Relaxed structures: Fm-3m Ni(111) on R-3 MgPSe3(0001)

7 cells of Ni(111) on 1 of MgPSe3(0001), with [3-1-2] along [1-210]; the film is strained by −1.5% and −1.5% in the plane and +1.7% along its normal. The learned potential PET-MAD placed the film on the substrate, for up to three pairs of terminations. DFT then relaxed up to 6 Å on each side of the interface, with the rest of the substrate held and the rest of the film rigid, and the same atoms of each slab alone.

The interface (Mg6Ni42P6Se18), relaxed in r2SCAN+rVV10:
72
Lattice="6.3918 0 0 -3.1959 5.5354 0 0 0 43.2" pbc="T T F"
Se 4.251 0.018 7.203
Se 1.085 1.837 7.202
Se 4.244 3.675 7.203
P 3.195 1.844 7.805
Mg 6.388 0.001 8.927
Mg -0.004 3.691 8.909
P 3.195 1.847 10.018
Se 2.148 0.017 10.624
Se 5.304 1.856 10.627
Se 2.131 3.669 10.623
Se 1.035 1.837 13.911
Se -2.122 3.72 13.911
Se 1.087 5.513 13.911
P 0 0 14.515
Mg 3.196 1.845 15.598
Mg 0 3.69 15.648
P 0 0 16.73
Se 2.109 0.022 17.334
Se 5.318 1.815 17.334
Se 2.161 3.698 17.334
Se 1.068 1.943 20.496
Se -2.007 3.685 20.504
Se 1.036 5.475 20.502
P 0.034 3.697 21.412
Mg 0.03 0.014 21.927
Mg 3.23 1.857 21.976
Se 1.951 0.384 23.82
Se 5.153 1.504 23.832
Se 2.588 3.702 23.831
P 0.039 3.745 24.144
Ni 3.233 1.894 25.818
Ni -0.866 2.667 25.831
Ni 1.418 3.49 25.845
Ni 5.068 0.324 25.898
Ni 0.958 1.085 25.888
Ni 3.674 4.267 25.892
Ni -0.438 5.062 25.851
Ni 3.684 0.588 27.884
Ni -0.405 1.369 27.89
Ni 1.878 2.158 27.882
Ni 4.143 2.938 27.881
Ni 0.039 3.74 27.859
Ni 2.314 4.541 27.893
Ni -1.795 5.311 27.893
Ni 0.038 0.051 29.906
Ni 2.321 0.839 29.908
Ni 4.608 1.633 29.906
Ni 0.499 2.427 29.891
Ni 2.776 3.216 29.907
Ni -1.33 4.001 29.892
Ni 0.949 4.797 29.893
Ni 5.061 0.317 31.918
Ni 0.952 1.108 31.918
Ni 3.234 1.898 31.918
Ni -0.875 2.689 31.918
Ni 1.408 3.48 31.918
Ni 3.691 4.271 31.918
Ni -0.418 5.061 31.918
Ni 3.691 0.58 33.954
Ni -0.418 1.371 33.954
Ni 1.865 2.162 33.954
Ni 4.148 2.953 33.954
Ni 0.039 3.744 33.954
Ni 2.321 4.534 33.954
Ni -1.788 5.325 33.954
Ni 0.039 0.053 35.99
Ni 2.321 0.844 35.99
Ni 4.604 1.635 35.99
Ni 0.495 2.425 35.99
Ni 2.778 3.216 35.99
Ni -1.331 4.007 35.99
Ni 0.952 4.798 35.99

The strained slab of Fm-3m Ni(111) alone (Ni42), relaxed in r2SCAN+rVV10:
42
Lattice="6.3918 0 0 -3.1959 5.5354 0 0 0 24" pbc="T T F"
Ni 5.06 0.314 6.965
Ni 0.951 1.105 6.965
Ni 3.234 1.896 6.965
Ni -0.875 2.687 6.965
Ni 1.407 3.477 6.965
Ni 3.69 4.268 6.965
Ni -0.419 5.059 6.965
Ni 3.693 0.58 8.967
Ni -0.416 1.371 8.967
Ni 1.867 2.162 8.967
Ni 4.15 2.952 8.967
Ni 0.041 3.743 8.967
Ni 2.324 4.534 8.967
Ni -1.785 5.325 8.967
Ni 0.04 0.052 10.989
Ni 2.323 0.842 10.989
Ni 4.606 1.633 10.989
Ni 0.497 2.424 10.989
Ni 2.779 3.215 10.989
Ni -1.33 4.005 10.989
Ni 0.953 4.796 10.989
Ni 5.061 0.313 13.018
Ni 0.952 1.104 13.018
Ni 3.235 1.895 13.018
Ni -0.874 2.685 13.018
Ni 1.409 3.476 13.018
Ni 3.691 4.267 13.018
Ni -0.418 5.058 13.018
Ni 3.691 0.577 15.054
Ni -0.418 1.367 15.054
Ni 1.865 2.158 15.054
Ni 4.148 2.949 15.054
Ni 0.039 3.74 15.054
Ni 2.322 4.531 15.054
Ni -1.787 5.321 15.054
Ni 0.039 0.05 17.09
Ni 2.322 0.84 17.09
Ni 4.605 1.631 17.09
Ni 0.496 2.422 17.09
Ni 2.778 3.213 17.09
Ni -1.331 4.003 17.09
Ni 0.952 4.794 17.09
